Relaxed structures: P-43m Cu3NbSe4(100) on P-43m Cu3TaSe4(100)

2 cells of Cu3NbSe4(100) on 2 of Cu3TaSe4(100), with [011] along [011]; the film is strained by −0.1% and −0.1% in the plane and +0.2% along its normal. The learned potential PET-MAD placed the film on the substrate, for up to three pairs of terminations. DFT then relaxed up to 6 Å on each side of the interface, with the rest of the substrate held and the rest of the film rigid, and the same atoms of each slab alone.

The interface (48 Cu, 8 Nb, 64 Se and 8 Ta atoms), relaxed in r2SCAN+rVV10:
128
Lattice="5.6194 5.6194 0 -5.6194 5.6194 0 0 0 57.6" pbc="T T F"
Cu 2.8 2.812 6.634
Se -1.388 4.231 7.727
Se 1.387 7.006 7.723
Se 1.371 1.375 7.764
Se 4.24 4.24 7.762
Ta 2.807 8.429 9.06
Ta 2.806 2.809 9.21
Cu -0.005 2.867 9.161
Cu -2.756 5.614 9.157
Cu 2.743 5.622 9.158
Cu 0 8.363 9.158
Se 4.202 7.028 10.52
Se 1.407 9.823 10.522
Se 1.39 4.224 10.599
Se -1.399 7.009 10.596
Cu -2.81 2.81 11.957
Cu 2.81 2.81 11.957
Se 1.397 1.397 13.354
Se -1.397 4.222 13.354
Se 4.222 4.222 13.354
Se 1.397 7.017 13.354
Ta -2.81 2.81 14.767
Cu 0 2.81 14.767
Ta 2.81 2.81 14.767
Cu -2.81 5.619 14.767
Cu 2.81 5.619 14.767
Cu 0 8.429 14.767
Se -1.397 1.397 16.179
Se -4.222 4.222 16.179
Se 1.397 4.222 16.179
Se -1.397 7.017 16.179
Cu -2.81 2.81 17.577
Cu 2.81 2.81 17.577
Se 1.397 1.397 18.974
Se -1.397 4.222 18.974
Se 4.222 4.222 18.974
Se 1.397 7.017 18.974
Ta -2.81 2.81 20.386
Cu 0 2.81 20.386
Ta 2.81 2.81 20.386
Cu -2.81 5.619 20.386
Cu 2.81 5.619 20.386
Cu 0 8.429 20.386
Se -1.397 1.397 21.799
Se -4.222 4.222 21.799
Se 1.397 4.222 21.799
Se -1.397 7.017 21.799
Cu -2.799 2.819 23.192
Cu -2.801 8.436 23.19
Se 1.403 1.406 24.583
Se -1.385 4.231 24.579
Se 1.405 7.022 24.582
Se -1.386 9.85 24.581
Ta -2.802 2.822 25.988
Cu 0.011 2.818 25.996
Ta 2.817 2.822 25.989
Cu -2.802 5.629 25.986
Cu 2.819 5.628 25.99
Cu 0.01 8.433 25.993
Se -1.391 1.407 27.396
Se -4.216 4.233 27.397
Se 1.405 4.234 27.401
Se -1.391 7.024 27.397
Cu -2.794 2.83 28.785
Cu -2.794 8.443 28.785
Se 1.41 1.411 30.177
Se -1.379 4.242 30.176
Se 1.412 7.03 30.177
Se -1.378 9.858 30.173
Nb -2.794 2.829 31.587
Cu 0.016 2.825 31.588
Nb 2.825 2.829 31.586
Cu -2.796 5.636 31.587
Cu 2.827 5.637 31.585
Cu 0.017 8.444 31.587
Se -1.381 1.412 32.996
Se -4.211 4.24 32.996
Se 1.41 4.242 32.995
Se -1.382 7.032 32.996
Cu -2.79 2.832 34.386
Cu 2.83 2.833 34.384
Se -1.387 4.25 35.773
Se 4.233 4.25 35.773
Se -4.195 7.034 35.773
Se 1.424 7.034 35.773
Nb -2.789 2.83 37.19
Cu 0.02 2.833 37.181
Nb 2.83 2.83 37.19
Cu -2.795 5.64 37.202
Cu 2.824 5.64 37.202
Cu 0.02 8.452 37.181
Se -1.374 1.422 38.607
Se -4.209 4.235 38.607
Se 1.41 4.235 38.607
Se -1.374 7.041 38.607
Cu -2.791 2.83 40.005
Cu 2.829 2.83 40.005
Se -1.387 4.25 41.405
Se 4.233 4.25 41.405
Se -4.195 7.034 41.405
Se 1.424 7.034 41.405
Nb -2.789 2.83 42.822
Cu 0.02 2.833 42.813
Nb 2.83 2.83 42.822
Cu -2.795 5.64 42.834
Cu 2.824 5.64 42.834
Cu 0.02 8.452 42.813
Se -1.374 1.422 44.239
Se -4.209 4.235 44.239
Se 1.41 4.235 44.239
Se -1.374 7.041 44.239
Cu -2.791 2.83 45.637
Cu 2.829 2.83 45.637
Se -1.374 4.244 46.993
Se 1.419 7.032 46.997
Se -4.187 7.045 47.062
Se -1.386 9.849 47.059
Nb -2.784 2.827 48.381
Cu 0.038 2.881 48.427
Cu -2.738 5.649 48.435
Cu 2.786 5.626 48.434
Cu 0.012 8.404 48.427
Nb -2.784 8.446 48.522
Se -1.351 1.393 49.834
Se -4.22 4.262 49.83
Se 1.408 4.251 49.857
Se -1.354 7.017 49.853
Cu -2.792 2.822 50.966

The strained slab of P-43m Cu3NbSe4(100) alone (24 Cu, 8 Nb and 32 Se atoms), relaxed in r2SCAN+rVV10:
64
Lattice="5.6194 5.6194 0 -5.6194 5.6194 0 0 0 35.84" pbc="T T F"
Cu 2.818 2.836 6.967
Se 1.392 1.4 8.094
Se -1.364 4.262 8.069
Se 4.253 4.265 8.094
Se 1.393 7.021 8.069
Nb -2.796 2.832 9.397
Cu 0.008 2.888 9.497
Cu -2.737 5.635 9.497
Cu 2.762 5.648 9.498
Cu 0.021 8.394 9.496
Nb 2.824 2.832 9.554
Se -1.388 1.424 10.859
Se -4.203 4.24 10.859
Se 1.403 4.25 10.941
Se -1.374 7.032 10.939
Cu -2.792 2.834 12.256
Cu 2.828 2.833 12.31
Se -1.387 4.25 13.679
Se 4.233 4.25 13.679
Se -4.195 7.034 13.679
Se 1.424 7.034 13.679
Nb -2.789 2.83 15.096
Cu 0.02 2.833 15.087
Nb 2.83 2.83 15.096
Cu -2.795 5.64 15.108
Cu 2.824 5.64 15.108
Cu 0.02 8.452 15.087
Se -1.374 1.422 16.513
Se -4.209 4.235 16.513
Se 1.41 4.235 16.513
Se -1.374 7.041 16.513
Cu -2.791 2.83 17.911
Cu 2.829 2.83 17.911
Se -1.387 4.25 19.311
Se 4.233 4.25 19.311
Se -4.195 7.034 19.311
Se 1.424 7.034 19.311
Nb -2.789 2.83 20.728
Cu 0.02 2.833 20.719
Nb 2.83 2.83 20.728
Cu -2.795 5.64 20.74
Cu 2.824 5.64 20.74
Cu 0.02 8.452 20.719
Se -1.374 1.422 22.145
Se -4.209 4.235 22.146
Se 1.41 4.235 22.146
Se -1.374 7.041 22.145
Cu -2.791 2.83 23.543
Cu 2.829 2.83 23.543
Se -1.374 4.244 24.899
Se 1.419 7.032 24.903
Se -4.187 7.045 24.969
Se -1.386 9.849 24.965
Nb -2.784 2.827 26.287
Cu 0.038 2.881 26.333
Cu -2.738 5.649 26.341
Cu 2.786 5.626 26.341
Cu 0.012 8.404 26.334
Nb -2.784 8.446 26.428
Se -1.351 1.393 27.74
Se -4.22 4.262 27.736
Se 1.408 4.251 27.763
Se -1.354 7.017 27.759
Cu -2.792 2.822 28.872
